Relaxed structures from a DFT study of Sc(CH3NC(CH3)NCH2)Cp2 adsorbed on Al/Sc-terminated Al3Sc(111)

They can include metastable forms and reference structures, such as a clean host or a free molecule. Learned potentials proposed many of the starting structures, and made any amorphous part.

A slab (Al84C14H18N2Sc29), relaxed in rev-vdW-DF2 with the first 56 atoms held:
147
Lattice="15.3199 0 0 -7.66 13.2674 0 0 0 27.5" pbc="T T F"
Sc 0 0 6
Al 7.66 0 6
Al 2.736 0.948 6
Al 10.396 0.948 6
Sc 5.471 1.895 6
Al 13.131 1.895 6
Al 0.547 2.843 6
Al 8.207 2.843 6
Al 3.283 3.791 6
Sc 10.943 3.791 6
Al -1.641 4.738 6
Al 6.019 4.738 6
Sc 1.094 5.686 6
Al 8.754 5.686 6
Al -3.83 6.634 6
Al 3.83 6.634 6
Al -1.094 7.581 6
Sc 6.566 7.581 6
Al 1.641 8.529 6
Al 9.301 8.529 6
Sc -3.283 9.477 6
Al 4.377 9.477 6
Al -0.547 10.424 6
Al 7.113 10.424 6
Al -5.471 11.372 6
Sc 2.189 11.372 6
Al -2.736 12.32 6
Al 4.924 12.32 6
Al 6.019 0.316 8.364
Al 13.678 0.316 8.364
Al 1.094 1.264 8.364
Sc 8.754 1.264 8.364
Al 3.83 2.211 8.364
Al 11.49 2.211 8.364
Sc -1.094 3.159 8.364
Al 6.566 3.159 8.364
Al 1.641 4.107 8.364
Al 9.301 4.107 8.364
Sc 4.377 5.054 8.364
Al 12.037 5.054 8.364
Al -0.547 6.002 8.364
Al 7.113 6.002 8.364
Al 2.189 6.95 8.364
Sc 9.848 6.95 8.364
Al -2.736 7.897 8.364
Al 4.924 7.897 8.364
Sc 0 8.845 8.364
Al 7.66 8.845 8.364
Al -4.924 9.793 8.364
Al 2.736 9.793 8.364
Al -2.189 10.74 8.364
Sc 5.471 10.74 8.364
Al 0.547 11.688 8.364
Al 8.207 11.688 8.364
Sc -4.377 12.636 8.364
Al 3.283 12.636 8.364
Sc 2.171 2.541 10.695
Sc -2.178 6.331 10.716
Sc 3.288 8.218 10.732
Sc 8.756 10.107 10.74
Al -3.848 11.049 10.711
Al 1.659 12.951 10.703
Al 4.328 0.609 10.784
Sc 12.023 0.64 10.757
Al -0.567 1.613 10.767
Al 7.149 1.576 10.822
Al 9.855 2.519 10.807
Al 4.911 3.464 10.772
Al 12.62 3.478 10.764
Al -0.01 4.41 10.766
Sc 7.663 4.406 10.787
Al 2.783 5.366 10.788
Al 10.399 5.377 10.77
Al 5.453 6.295 10.763
Al 0.548 7.309 10.776
Al 8.244 7.254 10.771
Al -4.404 8.182 10.753
Al -1.598 9.167 10.755
Al 6.011 9.191 10.774
Al 1.074 10.092 10.772
Al 3.868 11.051 10.756
Sc -1.094 12.036 10.796
Al 6.548 11.983 10.765
Al -6.006 12.951 10.764
Sc -3.282 9.474 13.015
Sc 2.206 11.397 13.027
Sc 5.44 1.816 13.106
Sc 11.027 3.834 13.138
Al -1.549 4.732 13.145
Al 5.899 4.759 13.133
Sc 1.115 5.698 13.062
Sc 6.566 7.583 13.055
Sc 7.646 13.264 13.053
Al 7.808 0.108 13.204
Al 2.647 0.972 13.161
Al 8.84 5.764 13.189
Al -3.83 6.714 13.157
Al -0.522 10.398 13.207
Al -2.85 12.272 13.152
Al 4.948 12.294 13.196
Al 10.405 1.038 13.283
Al 13.189 1.91 13.254
Al 0.534 2.854 13.271
Al 3.273 3.781 13.271
Al 3.833 6.629 13.266
Al -1.066 7.609 13.271
Al 9.307 8.53 13.285
Al 1.636 8.558 13.274
Al 4.392 9.5 13.278
Al 7.093 10.424 13.271
Al -5.457 11.393 13.25
Al 8.332 2.998 13.505
N 6.643 0.818 14.819
H 11.858 4.729 14.944
C -2.147 13.164 14.938
H -1.8 12.191 15.334
N 7.737 2.788 15.513
H 4.703 0.266 15.58
H 7.873 4.885 15.649
C 6.79 1.812 15.709
H 3.582 12.532 15.717
C 11.456 4.229 15.849
H 0.89 12.649 15.823
H 6.27 4.263 16.043
C 7.349 4.07 16.161
Sc 10.08 2.195 16.288
H 9.649 5.451 16.258
H 13.166 2.893 16.407
C 2.99 13.02 16.49
C 1.574 13.083 16.548
C 10.361 4.711 16.606
H 4.924 2.318 16.685
C 12.241 3.39 16.694
C 5.899 1.863 16.925
H 7.608 4.105 17.231
H 5.704 0.849 17.298
C 11.165 0.395 17.639
C 8.878 0.498 17.737
H 6.355 2.459 17.723
H 12.219 0.502 17.884
C 10.421 4.12 17.889
C 11.609 3.34 17.95
H 7.871 0.679 18.102
C 10.068 0.855 18.413
H 9.722 4.282 18.708
H 11.96 2.788 18.816
H 10.121 1.377 19.365

A slab (Al84C14H18N2Sc29), relaxed in rev-vdW-DF2 with the first 56 atoms held:
147
Lattice="15.3199 0 0 -7.66 13.2674 0 0 0 27.5" pbc="T T F"
Sc 0 0 6
Al 7.66 0 6
Al 2.736 0.948 6
Al 10.396 0.948 6
Sc 5.471 1.895 6
Al 13.131 1.895 6
Al 0.547 2.843 6
Al 8.207 2.843 6
Al 3.283 3.791 6
Sc 10.943 3.791 6
Al -1.641 4.738 6
Al 6.019 4.738 6
Sc 1.094 5.686 6
Al 8.754 5.686 6
Al -3.83 6.634 6
Al 3.83 6.634 6
Al -1.094 7.581 6
Sc 6.566 7.581 6
Al 1.641 8.529 6
Al 9.301 8.529 6
Sc -3.283 9.477 6
Al 4.377 9.477 6
Al -0.547 10.424 6
Al 7.113 10.424 6
Al -5.471 11.372 6
Sc 2.189 11.372 6
Al -2.736 12.32 6
Al 4.924 12.32 6
Al 6.019 0.316 8.364
Al 13.678 0.316 8.364
Al 1.094 1.264 8.364
Sc 8.754 1.264 8.364
Al 3.83 2.211 8.364
Al 11.49 2.211 8.364
Sc -1.094 3.159 8.364
Al 6.566 3.159 8.364
Al 1.641 4.107 8.364
Al 9.301 4.107 8.364
Sc 4.377 5.054 8.364
Al 12.037 5.054 8.364
Al -0.547 6.002 8.364
Al 7.113 6.002 8.364
Al 2.189 6.95 8.364
Sc 9.848 6.95 8.364
Al -2.736 7.897 8.364
Al 4.924 7.897 8.364
Sc 0 8.845 8.364
Al 7.66 8.845 8.364
Al -4.924 9.793 8.364
Al 2.736 9.793 8.364
Al -2.189 10.74 8.364
Sc 5.471 10.74 8.364
Al 0.547 11.688 8.364
Al 8.207 11.688 8.364
Sc -4.377 12.636 8.364
Al 3.283 12.636 8.364
Sc 12.032 0.634 10.716
Sc 2.199 2.548 10.698
Sc 7.667 4.431 10.729
Sc -2.187 6.317 10.73
Sc 3.28 8.211 10.722
Al 6.004 9.173 10.742
Al -3.812 11.073 10.734
Sc -1.091 12.008 10.732
Al 4.371 0.623 10.768
Al -0.537 1.576 10.815
Al 7.154 1.58 10.776
Al 9.83 2.51 10.778
Al 4.928 3.513 10.772
Al 12.631 3.465 10.785
Al -0.022 4.398 10.78
Al 2.772 5.372 10.778
Al 10.39 5.402 10.779
Al 5.453 6.297 10.773
Al 0.539 7.29 10.778
Al 8.25 7.262 10.781
Al -4.394 8.194 10.77
Al -1.594 9.15 10.771
Al 1.078 10.087 10.782
Sc 8.762 10.123 10.75
Al 3.875 11.047 10.79
Al 6.558 12.012 10.796
Al 1.632 12.978 10.777
Al -5.982 12.955 10.85
Sc -3.269 9.473 13.034
Al 2.824 1.009 13.137
Sc 5.5 1.91 13.062
Sc 10.948 3.795 13.066
Sc 1.098 5.689 13.067
Sc 6.559 7.57 13.054
Al 6.972 10.354 13.069
Sc 2.183 11.373 13.071
Al 13.135 1.928 13.211
Al 0.535 2.874 13.185
Al 9.326 8.516 13.239
Al -5.4 11.367 13.245
Al -2.754 12.322 13.228
Al 4.898 12.291 13.223
Al 7.675 0.019 13.269
Al 10.381 0.956 13.264
Al 8.223 2.834 13.263
Al 3.306 3.817 13.259
Al -1.631 4.72 13.268
Al 6.008 4.748 13.264
Al 8.775 5.715 13.276
Al 3.835 6.615 13.266
Al 11.481 6.641 13.268
Al -1.082 7.599 13.276
Al 1.617 8.534 13.264
Al 4.356 9.476 13.27
Al -0.538 10.406 13.264
Sc -7.603 13.215 13.349
C -6.289 11.859 15.146
H 8.633 10.835 15.383
N -7.216 12.939 15.404
H -5.307 12.048 15.625
H -3.537 10.467 15.84
H -0.944 1.7 15.89
H 7.49 8.53 16.061
H 6.223 10.911 16.269
C 0.434 0.233 16.624
C -0.345 1.505 16.788
H 0.336 2.359 16.934
C -3.818 10.384 16.892
C 7.376 9.117 16.972
H -4.395 8.232 17.094
C 6.707 10.369 17.082
C -4.263 9.21 17.555
Sc -6.182 10.782 17.574
H -3.491 12.471 17.627
N -6.569 12.946 17.638
H 14.312 1.458 17.665
C -3.784 11.443 17.833
C 7.864 8.764 18.251
C 6.792 10.788 18.429
H 8.414 7.859 18.493
H 1.59 1.406 18.786
H 6.381 11.708 18.838
C 1.15 0.402 18.902
C -4.495 9.543 18.913
C -4.208 10.922 19.083
C 7.523 9.807 19.154
H 0.155 0.523 19.369
H -5.883 13.111 19.61
H -4.834 8.864 19.69
H -4.276 11.473 20.019
H 7.749 9.832 20.218

A slab (Al84C14H18N2Sc29), relaxed in rev-vdW-DF2 with the first 56 atoms held:
147
Lattice="15.3199 0 0 -7.66 13.2674 0 0 0 27.5" pbc="T T F"
Sc 0 0 6
Al 7.66 0 6
Al 2.736 0.948 6
Al 10.396 0.948 6
Sc 5.471 1.895 6
Al 13.131 1.895 6
Al 0.547 2.843 6
Al 8.207 2.843 6
Al 3.283 3.791 6
Sc 10.943 3.791 6
Al -1.641 4.738 6
Al 6.019 4.738 6
Sc 1.094 5.686 6
Al 8.754 5.686 6
Al -3.83 6.634 6
Al 3.83 6.634 6
Al -1.094 7.581 6
Sc 6.566 7.581 6
Al 1.641 8.529 6
Al 9.301 8.529 6
Sc -3.283 9.477 6
Al 4.377 9.477 6
Al -0.547 10.424 6
Al 7.113 10.424 6
Al -5.471 11.372 6
Sc 2.189 11.372 6
Al -2.736 12.32 6
Al 4.924 12.32 6
Al 6.019 0.316 8.364
Al 13.678 0.316 8.364
Al 1.094 1.264 8.364
Sc 8.754 1.264 8.364
Al 3.83 2.211 8.364
Al 11.49 2.211 8.364
Sc -1.094 3.159 8.364
Al 6.566 3.159 8.364
Al 1.641 4.107 8.364
Al 9.301 4.107 8.364
Sc 4.377 5.054 8.364
Al 12.037 5.054 8.364
Al -0.547 6.002 8.364
Al 7.113 6.002 8.364
Al 2.189 6.95 8.364
Sc 9.848 6.95 8.364
Al -2.736 7.897 8.364
Al 4.924 7.897 8.364
Sc 0 8.845 8.364
Al 7.66 8.845 8.364
Al -4.924 9.793 8.364
Al 2.736 9.793 8.364
Al -2.189 10.74 8.364
Sc 5.471 10.74 8.364
Al 0.547 11.688 8.364
Al 8.207 11.688 8.364
Sc -4.377 12.636 8.364
Al 3.283 12.636 8.364
Sc 12.031 0.633 10.734
Sc 2.171 2.531 10.725
Al 9.845 2.51 10.743
Al 10.389 5.389 10.744
Sc -2.2 6.32 10.713
Sc 3.277 8.234 10.682
Sc 8.767 10.127 10.711
Sc -1.091 11.991 10.704
Al -5.99 12.951 10.745
Al 4.385 0.622 10.763
Al -0.568 1.606 10.763
Al 7.153 1.565 10.798
Al 4.897 3.472 10.767
Al 12.62 3.472 10.772
Al -0.028 4.409 10.819
Sc 7.64 4.423 10.777
Al 2.763 5.367 10.817
Al 5.466 6.369 10.772
Al 0.536 7.265 10.785
Al 8.22 7.287 10.803
Al -4.406 8.189 10.786
Al -1.605 9.15 10.782
Al 6.025 9.185 10.807
Al 1.071 10.083 10.765
Al -3.834 11.098 10.78
Al 3.873 11.059 10.776
Al 6.545 11.985 10.771
Al 1.632 12.974 10.776
Sc 0.014 0.015 13.039
Sc 10.949 3.786 13.047
Al 2.766 0.908 13.093
Sc 5.518 1.891 13.105
Al 5.815 4.813 13.076
Al 8.884 5.708 13.094
Al 3.79 6.673 13.113
Sc -3.271 9.493 13.064
Sc 2.202 11.367 13.055
Sc 1.077 5.678 13.187
Al -1.105 7.614 13.221
Al 9.348 8.546 13.227
Al 1.625 8.572 13.168
Al 4.375 9.52 13.215
Al 7.115 10.478 13.216
Al 0.02 13.207 13.212
Al 10.362 0.962 13.268
Al 13.14 1.906 13.274
Al 8.227 2.783 13.252
Al 0.514 2.865 13.271
Al 3.243 3.764 13.314
Al -1.668 4.732 13.257
Al -3.827 6.648 13.279
Sc 6.575 7.593 13.308
Al -0.532 10.406 13.261
Al -5.446 11.408 13.258
Al -2.735 12.33 13.253
Al 4.942 12.319 13.27
N 6.493 4.507 14.842
C 6.86 3.111 14.927
H 1.057 6.794 15.039
H 5.973 2.473 15.214
N 6.652 6.726 15.337
H 0.662 0.568 15.682
H 3.346 0.915 15.716
H 7.609 2.891 15.707
C 6.729 5.462 15.753
H 6.646 8.77 15.807
C 1.219 6.07 15.864
Sc 1.629 3.619 16.136
H 3.428 6.242 16.182
C 6.75 7.8 16.322
C 1.226 1.158 16.401
C 2.633 1.329 16.425
H -0.882 5.591 16.465
C 2.454 5.938 16.564
C 0.179 5.595 16.712
H 7.727 7.812 16.837
H 5.947 7.749 17.08
C 7.081 5.117 17.172
H 6.967 4.045 17.368
H 8.12 5.408 17.396
C 0.682 1.802 17.544
C 2.959 2.079 17.585
H -0.372 1.841 17.813
C 2.179 5.344 17.812
H 3.962 2.37 17.894
C 0.768 5.134 17.904
H 6.436 5.671 17.87
C 1.76 2.339 18.29
H 2.911 5.095 18.578
H 0.237 4.706 18.749
H 1.68 2.875 19.23

A slab (Al84C14H18N2Sc29), relaxed in rev-vdW-DF2 with the first 56 atoms held:
147
Lattice="15.3199 0 0 -7.66 13.2674 0 0 0 27.5" pbc="T T F"
Sc 0 0 6
Al 7.66 0 6
Al 2.736 0.948 6
Al 10.396 0.948 6
Sc 5.471 1.895 6
Al 13.131 1.895 6
Al 0.547 2.843 6
Al 8.207 2.843 6
Al 3.283 3.791 6
Sc 10.943 3.791 6
Al -1.641 4.738 6
Al 6.019 4.738 6
Sc 1.094 5.686 6
Al 8.754 5.686 6
Al -3.83 6.634 6
Al 3.83 6.634 6
Al -1.094 7.581 6
Sc 6.566 7.581 6
Al 1.641 8.529 6
Al 9.301 8.529 6
Sc -3.283 9.477 6
Al 4.377 9.477 6
Al -0.547 10.424 6
Al 7.113 10.424 6
Al -5.471 11.372 6
Sc 2.189 11.372 6
Al -2.736 12.32 6
Al 4.924 12.32 6
Al 6.019 0.316 8.364
Al 13.678 0.316 8.364
Al 1.094 1.264 8.364
Sc 8.754 1.264 8.364
Al 3.83 2.211 8.364
Al 11.49 2.211 8.364
Sc -1.094 3.159 8.364
Al 6.566 3.159 8.364
Al 1.641 4.107 8.364
Al 9.301 4.107 8.364
Sc 4.377 5.054 8.364
Al 12.037 5.054 8.364
Al -0.547 6.002 8.364
Al 7.113 6.002 8.364
Al 2.189 6.95 8.364
Sc 9.848 6.95 8.364
Al -2.736 7.897 8.364
Al 4.924 7.897 8.364
Sc 0 8.845 8.364
Al 7.66 8.845 8.364
Al -4.924 9.793 8.364
Al 2.736 9.793 8.364
Al -2.189 10.74 8.364
Sc 5.471 10.74 8.364
Al 0.547 11.688 8.364
Al 8.207 11.688 8.364
Sc -4.377 12.636 8.364
Al 3.283 12.636 8.364
Sc 12.036 0.635 10.73
Sc 2.192 2.531 10.73
Sc 7.665 4.418 10.714
Sc -2.182 6.317 10.722
Al -4.378 8.194 10.746
Sc 3.265 8.212 10.698
Sc -1.1 12.008 10.729
Al 6.544 12.013 10.737
Al 4.356 0.612 10.783
Al -0.555 1.621 10.767
Al 7.143 1.574 10.779
Al 9.832 2.506 10.78
Al 4.916 3.518 10.783
Al 12.618 3.472 10.781
Al -0.015 4.403 10.779
Al 2.775 5.364 10.778
Al 10.385 5.412 10.787
Al 5.476 6.328 10.817
Al 0.533 7.293 10.774
Al 8.211 7.255 10.796
Al -1.608 9.158 10.774
Al 6.004 9.186 10.844
Al 1.063 10.093 10.775
Sc 8.742 10.11 10.753
Al -3.842 11.093 10.779
Al 3.847 11.057 10.767
Al -5.987 12.949 10.773
Al 1.626 12.984 10.773
Sc 0.003 0.016 13.036
Sc 5.472 1.902 13.067
Sc 10.95 3.789 13.071
Sc 1.096 5.689 13.064
Al 9.434 8.445 13.072
Sc -3.264 9.479 13.056
Al 4.282 9.531 13.135
Sc 2.167 11.393 13.062
Al 6.001 4.733 13.214
Al 8.794 5.683 13.229
Al 3.815 6.604 13.179
Al 7.091 10.491 13.242
Al -5.466 11.406 13.244
Al 4.939 12.303 13.218
Al 7.664 0.027 13.263
Al 2.74 0.94 13.268
Al 10.381 0.959 13.267
Al 13.146 1.919 13.262
Al 8.213 2.83 13.261
Al 0.534 2.85 13.276
Al 3.3 3.814 13.27
Al -1.626 4.717 13.26
Al -3.812 6.622 13.27
Al -1.077 7.601 13.269
Sc 6.585 7.659 13.345
Al 1.617 8.542 13.259
Al -0.545 10.411 13.262
Al -2.761 12.33 13.275
C 7.086 9.474 15.142
N 6.586 8.141 15.401
H 8.172 9.621 15.392
H 6.44 10.245 15.61
H 5.507 5.931 15.899
H 6.727 12.521 15.873
H -4.677 9.522 16.028
H 9.105 7.347 16.452
C 6.054 7.878 16.607
C 5.311 6.583 16.76
H 4.224 6.764 16.804
C 7.024 12.332 16.907
H -6.132 12.908 16.922
C -5.129 9.236 16.978
C 9.386 8.086 17.203
C -7.006 12.544 17.462
N 6.183 8.736 17.614
Sc 7.914 10.096 17.573
H 5.598 6.062 17.686
H 5.123 11.585 17.813
C 6.171 11.852 17.93
C -5.011 9.94 18.199
H -4.447 10.857 18.351
C 9.004 8.085 18.564
H 4.385 8.312 18.682
C 8.253 12.207 18.836
C 5.464 8.466 18.852
H 8.384 7.337 19.053
C 6.935 11.766 19.124
C 9.561 9.237 19.183
H 5.851 7.576 19.381
H 5.575 9.324 19.529
H -6.247 12.265 19.546
H 6.572 11.445 20.098
H 9.461 9.514 20.23
